Relaxed structures from a DFT study of SiHCl adsorbed on Si-terminated PtSi(011) (axes b < a < c)

They can include metastable forms and reference structures, such as a clean host or a free molecule. Learned potentials proposed many of the starting structures, and made any amorphous part.

A slab (ClHPt48Si49), relaxed in rev-vdW-DF2 with the first 48 atoms held:
99
Lattice="13.2958 0 0 -5.9615 11.8844 0 0 0 25" pbc="T T F"
Si 6.135 1.099 6
Si 12.101 1.52 6
Si 1.321 4.07 6
Si 7.286 4.491 6
Si -3.494 7.041 6
Si 2.472 7.462 6
Si 4.988 10.012 6
Si -2.342 10.433 6
Pt 3.877 0.831 6.859
Pt 8.06 2.352 6.859
Pt -0.938 3.802 6.859
Pt 3.245 5.323 6.859
Pt 7.544 6.773 6.859
Pt -1.569 8.294 6.859
Pt 2.729 9.744 6.859
Pt 6.912 11.265 6.859
Pt 10.164 0.376 7.21
Pt 1.167 1.826 7.21
Pt 5.35 3.347 7.21
Pt 9.648 4.797 7.21
Pt 0.535 6.318 7.21
Pt 4.834 7.768 7.21
Pt -4.279 9.289 7.21
Pt 0.019 10.739 7.21
Si 7.906 0.108 8.069
Si 10.422 2.658 8.069
Si 3.091 3.079 8.069
Si 5.607 5.629 8.069
Si -1.723 6.051 8.069
Si 0.793 8.601 8.069
Si 6.758 9.022 8.069
Si -4.021 11.572 8.069
Si 4.608 0.151 9.099
Si 7.124 2.701 9.099
Si -0.206 3.122 9.099
Si 2.31 5.672 9.099
Si 8.275 6.093 9.099
Si -2.505 8.643 9.099
Si 3.461 9.065 9.099
Si 5.977 11.615 9.099
Pt 0.567 0.984 9.958
Pt 4.866 2.433 9.958
Pt 9.049 3.955 9.958
Pt 0.051 5.405 9.958
Pt 4.234 6.926 9.958
Pt 8.533 8.376 9.958
Pt -0.58 9.897 9.958
Pt 3.719 11.347 9.958
Pt 6.941 0.502 10.239
Pt 11.17 1.96 10.294
Pt 2.139 3.448 10.267
Pt 6.361 4.938 10.265
Pt -2.673 6.417 10.268
Pt 1.535 7.891 10.253
Pt 5.812 9.383 10.255
Pt -3.27 10.876 10.258
Si 1.708 10.22 11.022
Si 2.836 1.3 11.11
Si 8.943 1.641 11.133
Si -1.97 4.273 11.13
Si 4.132 4.605 11.124
Si 6.525 7.238 11.11
Si 7.796 10.553 11.125
Si -0.693 7.576 11.16
Si -0.473 1.225 12.305
Si 5.532 1.667 12.267
Si 8.076 4.202 12.297
Si 0.699 4.62 12.302
Si 3.236 7.113 12.262
Si 9.235 7.598 12.301
Si -1.593 10.134 12.305
Si 4.393 10.555 12.288
Pt 0.398 11.356 12.909
Pt 1.529 2.431 13.036
Pt 5.74 3.952 13.048
Pt 5.219 8.351 13.009
Pt 2.452 9.288 13.035
Pt 10.048 5.431 13.059
Pt 0.887 6.91 13.09
Pt -3.905 9.9 13.064
Pt 3.571 0.438 13.183
Pt 10.498 0.923 13.165
Pt 7.853 1.92 13.218
Pt -1.262 3.381 13.216
Pt 3.021 4.861 13.209
Pt 7.26 6.366 13.193
Pt 6.687 10.815 13.208
Pt -1.752 7.896 13.3
Si 2.533 11.56 14.146
Si 1.291 0.186 14.161
Si 3.815 2.716 14.159
Si 9.765 3.16 14.187
Si -0.991 5.683 14.177
Si 4.975 6.106 14.153
Si 7.471 8.653 14.154
Si 0.269 9.181 14.171
Si 1.412 10.371 15.919
H 0.608 11.268 16.814
Cl 2.561 9.181 17.185

A slab (ClHPt48Si49), relaxed in rev-vdW-DF2 with the first 48 atoms held:
99
Lattice="13.2958 0 0 -5.9615 11.8844 0 0 0 25" pbc="T T F"
Si 6.135 1.099 6
Si 12.101 1.52 6
Si 1.321 4.07 6
Si 7.286 4.491 6
Si -3.494 7.041 6
Si 2.472 7.462 6
Si 4.988 10.012 6
Si -2.342 10.433 6
Pt 3.877 0.831 6.859
Pt 8.06 2.352 6.859
Pt -0.938 3.802 6.859
Pt 3.245 5.323 6.859
Pt 7.544 6.773 6.859
Pt -1.569 8.294 6.859
Pt 2.729 9.744 6.859
Pt 6.912 11.265 6.859
Pt 10.164 0.376 7.21
Pt 1.167 1.826 7.21
Pt 5.35 3.347 7.21
Pt 9.648 4.797 7.21
Pt 0.535 6.318 7.21
Pt 4.834 7.768 7.21
Pt -4.279 9.289 7.21
Pt 0.019 10.739 7.21
Si 7.906 0.108 8.069
Si 10.422 2.658 8.069
Si 3.091 3.079 8.069
Si 5.607 5.629 8.069
Si -1.723 6.051 8.069
Si 0.793 8.601 8.069
Si 6.758 9.022 8.069
Si -4.021 11.572 8.069
Si 4.608 0.151 9.099
Si 7.124 2.701 9.099
Si -0.206 3.122 9.099
Si 2.31 5.672 9.099
Si 8.275 6.093 9.099
Si -2.505 8.643 9.099
Si 3.461 9.065 9.099
Si 5.977 11.615 9.099
Pt 0.567 0.984 9.958
Pt 4.866 2.433 9.958
Pt 9.049 3.955 9.958
Pt 0.051 5.405 9.958
Pt 4.234 6.926 9.958
Pt 8.533 8.376 9.958
Pt -0.58 9.897 9.958
Pt 3.719 11.347 9.958
Pt 2.127 3.474 10.238
Pt 6.959 0.47 10.255
Pt 11.173 1.963 10.258
Pt 6.356 4.931 10.294
Pt -2.675 6.419 10.267
Pt 1.546 7.909 10.265
Pt 5.808 9.388 10.268
Pt -3.279 10.863 10.254
Si 2.856 1.307 11.023
Si 8.943 1.64 11.124
Si -1.978 4.271 11.11
Si 4.128 4.611 11.133
Si 6.511 7.244 11.13
Si -0.683 7.577 11.124
Si 1.71 10.209 11.11
Si 7.788 10.547 11.16
Si -0.447 1.221 12.304
Si 5.538 1.642 12.289
Si 8.007 4.196 12.305
Si 0.716 4.638 12.267
Si 3.261 7.172 12.297
Si 9.179 7.591 12.301
Si -1.579 10.085 12.262
Si 4.419 10.569 12.301
Pt 1.544 2.443 12.907
Pt 3.598 0.374 13.038
Pt 10.009 5.402 13.035
Pt 0.925 6.923 13.048
Pt 0.404 11.322 13.01
Pt 10.537 0.986 13.064
Pt 5.233 8.402 13.058
Pt -3.929 9.88 13.091
Pt 7.833 1.901 13.207
Pt -1.245 3.409 13.183
Pt 5.683 3.894 13.166
Pt 3.037 4.89 13.217
Pt 7.218 6.353 13.217
Pt -1.795 7.832 13.209
Pt 2.445 9.337 13.193
Pt 6.728 10.867 13.3
Si 3.678 2.645 14.148
Si 1.413 0.268 14.17
Si 9.771 3.157 14.16
Si -1.002 5.687 14.159
Si 4.949 6.13 14.187
Si 7.489 8.655 14.176
Si 0.159 9.077 14.152
Si 2.656 11.623 14.154
Si 2.545 1.464 15.919
H 1.74 2.366 16.808
Cl 3.683 0.266 17.185

A slab (ClHPt48Si49), relaxed in rev-vdW-DF2 with the first 48 atoms held:
99
Lattice="13.2958 0 0 -5.9615 11.8844 0 0 0 25" pbc="T T F"
Si 6.135 1.099 6
Si 12.101 1.52 6
Si 1.321 4.07 6
Si 7.286 4.491 6
Si -3.494 7.041 6
Si 2.472 7.462 6
Si 4.988 10.012 6
Si -2.342 10.433 6
Pt 3.877 0.831 6.859
Pt 8.06 2.352 6.859
Pt -0.938 3.802 6.859
Pt 3.245 5.323 6.859
Pt 7.544 6.773 6.859
Pt -1.569 8.294 6.859
Pt 2.729 9.744 6.859
Pt 6.912 11.265 6.859
Pt 10.164 0.376 7.21
Pt 1.167 1.826 7.21
Pt 5.35 3.347 7.21
Pt 9.648 4.797 7.21
Pt 0.535 6.318 7.21
Pt 4.834 7.768 7.21
Pt -4.279 9.289 7.21
Pt 0.019 10.739 7.21
Si 7.906 0.108 8.069
Si 10.422 2.658 8.069
Si 3.091 3.079 8.069
Si 5.607 5.629 8.069
Si -1.723 6.051 8.069
Si 0.793 8.601 8.069
Si 6.758 9.022 8.069
Si -4.021 11.572 8.069
Si 4.608 0.151 9.099
Si 7.124 2.701 9.099
Si -0.206 3.122 9.099
Si 2.31 5.672 9.099
Si 8.275 6.093 9.099
Si -2.505 8.643 9.099
Si 3.461 9.065 9.099
Si 5.977 11.615 9.099
Pt 0.567 0.984 9.958
Pt 4.866 2.433 9.958
Pt 9.049 3.955 9.958
Pt 0.051 5.405 9.958
Pt 4.234 6.926 9.958
Pt 8.533 8.376 9.958
Pt -0.58 9.897 9.958
Pt 3.719 11.347 9.958
Pt 6.392 4.948 10.227
Pt 6.948 0.467 10.259
Pt 11.177 1.972 10.267
Pt 2.127 3.428 10.264
Pt -2.679 6.413 10.265
Pt 1.541 7.915 10.255
Pt 5.797 9.377 10.294
Pt -3.269 10.887 10.269
Si 4.126 4.629 11.024
Si 8.946 1.631 11.111
Si -1.974 4.271 11.123
Si 6.509 7.244 11.134
Si -0.696 7.592 11.109
Si 1.698 10.212 11.124
Si 7.795 10.552 11.13
Si 2.841 1.292 11.162
Si -0.42 1.204 12.302
Si 5.532 1.624 12.306
Si 8.067 4.199 12.268
Si 0.672 4.591 12.261
Si 3.226 7.162 12.293
Si 9.187 7.608 12.296
Si -1.59 10.17 12.3
Si 4.404 10.516 12.308
Pt 5.729 3.954 12.874
Pt 10.547 0.963 13.036
Pt 2.964 4.862 13.05
Pt 10.016 5.41 13.047
Pt 0.883 6.918 13.01
Pt 1.534 2.397 13.106
Pt -3.891 9.922 13.057
Pt 0.399 11.339 13.065
Pt 7.847 1.892 13.184
Pt -1.246 3.388 13.206
Pt 7.242 6.386 13.214
Pt -1.806 7.853 13.191
Pt 5.17 8.303 13.175
Pt 2.428 9.333 13.206
Pt 6.685 10.78 13.218
Pt 3.602 0.484 13.298
Si 1.285 0.165 14.179
Si 3.849 2.87 14.174
Si 9.774 3.134 14.155
Si -1.015 5.694 14.15
Si 4.954 5.929 14.164
Si 7.499 8.647 14.185
Si 0.142 9.067 14.153
Si 2.683 11.627 14.159
Si 4.506 4.359 15.943
Cl 6.219 3.86 17.022
H 3.463 4.68 16.972

A slab (ClHPt48Si49), relaxed in rev-vdW-DF2 with the first 48 atoms held:
99
Lattice="13.2958 0 0 -5.9615 11.8844 0 0 0 25" pbc="T T F"
Si 6.135 1.099 6
Si 12.101 1.52 6
Si 1.321 4.07 6
Si 7.286 4.491 6
Si -3.494 7.041 6
Si 2.472 7.462 6
Si 4.988 10.012 6
Si -2.342 10.433 6
Pt 3.877 0.831 6.859
Pt 8.06 2.352 6.859
Pt -0.938 3.802 6.859
Pt 3.245 5.323 6.859
Pt 7.544 6.773 6.859
Pt -1.569 8.294 6.859
Pt 2.729 9.744 6.859
Pt 6.912 11.265 6.859
Pt 10.164 0.376 7.21
Pt 1.167 1.826 7.21
Pt 5.35 3.347 7.21
Pt 9.648 4.797 7.21
Pt 0.535 6.318 7.21
Pt 4.834 7.768 7.21
Pt -4.279 9.289 7.21
Pt 0.019 10.739 7.21
Si 7.906 0.108 8.069
Si 10.422 2.658 8.069
Si 3.091 3.079 8.069
Si 5.607 5.629 8.069
Si -1.723 6.051 8.069
Si 0.793 8.601 8.069
Si 6.758 9.022 8.069
Si -4.021 11.572 8.069
Si 4.608 0.151 9.099
Si 7.124 2.701 9.099
Si -0.206 3.122 9.099
Si 2.31 5.672 9.099
Si 8.275 6.093 9.099
Si -2.505 8.643 9.099
Si 3.461 9.065 9.099
Si 5.977 11.615 9.099
Pt 0.567 0.984 9.958
Pt 4.866 2.433 9.958
Pt 9.049 3.955 9.958
Pt 0.051 5.405 9.958
Pt 4.234 6.926 9.958
Pt 8.533 8.376 9.958
Pt -0.58 9.897 9.958
Pt 3.719 11.347 9.958
Pt 1.547 7.924 10.228
Pt 6.954 0.476 10.265
Pt 11.176 1.973 10.262
Pt 2.157 3.447 10.284
Pt 6.352 4.942 10.261
Pt -2.681 6.421 10.287
Pt 5.812 9.381 10.276
Pt -3.266 10.875 10.254
Si 2.872 1.288 11.121
Si 8.947 1.638 11.122
Si -1.994 4.275 11.122
Si 6.532 7.234 11.121
Si -0.704 7.613 11.114
Si 1.709 10.214 11.118
Si 7.812 10.538 11.13
Si 4.118 4.627 11.219
Si 0.754 4.568 12.205
Si -0.421 1.185 12.279
Si 5.553 1.644 12.289
Si 8.084 4.191 12.307
Si 3.288 7.131 12.277
Si 9.265 7.552 12.306
Si -1.554 10.116 12.316
Si 4.421 10.537 12.294
Pt 0.968 6.931 12.873
Pt 10.559 0.967 13.025
Pt 1.558 2.385 13
Pt 5.715 3.969 13.038
Pt -3.865 9.867 13.039
Pt 0.426 11.333 13.044
Pt 10.069 5.358 13.14
Pt 5.245 8.335 13.066
Pt 3.61 0.422 13.211
Pt 7.852 1.896 13.204
Pt -1.21 3.373 13.163
Pt 7.297 6.364 13.203
Pt 2.472 9.335 13.188
Pt 6.717 10.78 13.215
Pt -1.718 7.808 13.268
Pt 2.937 4.871 13.518
Si -0.842 5.644 14.149
Si 0.211 9.06 14.137
Si 1.322 0.156 14.151
Si 3.868 2.694 14.228
Si 9.808 3.106 14.168
Si 4.999 6.113 14.168
Si 7.54 8.647 14.202
Si 2.698 11.625 14.174
Si 1.278 5.288 15.302
H 1.576 6.473 16.166
Cl 1.125 3.702 16.678

A slab (ClHPt48Si49), relaxed in rev-vdW-DF2 with the first 48 atoms held:
99
Lattice="13.2958 0 0 -5.9615 11.8844 0 0 0 25" pbc="T T F"
Si 6.135 1.099 6
Si 12.101 1.52 6
Si 1.321 4.07 6
Si 7.286 4.491 6
Si -3.494 7.041 6
Si 2.472 7.462 6
Si 4.988 10.012 6
Si -2.342 10.433 6
Pt 3.877 0.831 6.859
Pt 8.06 2.352 6.859
Pt -0.938 3.802 6.859
Pt 3.245 5.323 6.859
Pt 7.544 6.773 6.859
Pt -1.569 8.294 6.859
Pt 2.729 9.744 6.859
Pt 6.912 11.265 6.859
Pt 10.164 0.376 7.21
Pt 1.167 1.826 7.21
Pt 5.35 3.347 7.21
Pt 9.648 4.797 7.21
Pt 0.535 6.318 7.21
Pt 4.834 7.768 7.21
Pt -4.279 9.289 7.21
Pt 0.019 10.739 7.21
Si 7.906 0.108 8.069
Si 10.422 2.658 8.069
Si 3.091 3.079 8.069
Si 5.607 5.629 8.069
Si -1.723 6.051 8.069
Si 0.793 8.601 8.069
Si 6.758 9.022 8.069
Si -4.021 11.572 8.069
Si 4.608 0.151 9.099
Si 7.124 2.701 9.099
Si -0.206 3.122 9.099
Si 2.31 5.672 9.099
Si 8.275 6.093 9.099
Si -2.505 8.643 9.099
Si 3.461 9.065 9.099
Si 5.977 11.615 9.099
Pt 0.567 0.984 9.958
Pt 4.866 2.433 9.958
Pt 9.049 3.955 9.958
Pt 0.051 5.405 9.958
Pt 4.234 6.926 9.958
Pt 8.533 8.376 9.958
Pt -0.58 9.897 9.958
Pt 3.719 11.347 9.958
Pt 6.951 0.474 10.27
Pt 11.175 1.969 10.277
Pt 2.139 3.443 10.266
Pt 6.362 4.941 10.264
Pt -2.678 6.411 10.252
Pt 1.545 7.919 10.273
Pt 5.806 9.388 10.251
Pt -3.265 10.883 10.263
Si 2.843 1.3 11.118
Si 8.936 1.651 11.118
Si -1.973 4.273 11.13
Si 4.131 4.608 11.117
Si 6.518 7.244 11.114
Si -0.697 7.585 11.12
Si 7.796 10.555 11.114
Si 1.709 10.22 11.15
Si -0.447 1.22 12.285
Si 5.544 1.639 12.275
Si 8.06 4.221 12.277
Si 0.707 4.588 12.288
Si 3.227 7.14 12.287
Si 9.206 7.599 12.293
Si -1.567 10.151 12.284
Si 4.351 10.546 12.291
Pt 1.546 2.413 13.042
Pt 5.728 3.949 13.039
Pt 10.038 5.42 13.044
Pt 0.885 6.886 13.019
Pt 5.223 8.354 12.996
Pt -3.905 9.911 13.04
Pt 10.509 0.964 13.062
Pt 0.43 11.352 13.083
Pt 3.594 0.432 13.193
Pt 7.835 1.969 13.212
Pt -1.254 3.375 13.205
Pt 3.017 4.851 13.194
Pt 7.25 6.371 13.201
Pt -1.791 7.861 13.209
Pt 6.676 10.817 13.188
Pt 2.435 9.262 13.278
Si 4.964 6.097 14.144
Si 7.484 8.668 14.147
Si 1.296 0.169 14.154
Si 3.825 2.716 14.171
Si 9.776 3.177 14.184
Si -1.002 5.68 14.16
Si 0.122 9.108 14.156
Si 2.653 11.77 14.196
Si 2.799 9.935 15.602
H 1.674 9.871 16.584
Cl 4.527 9.486 16.651
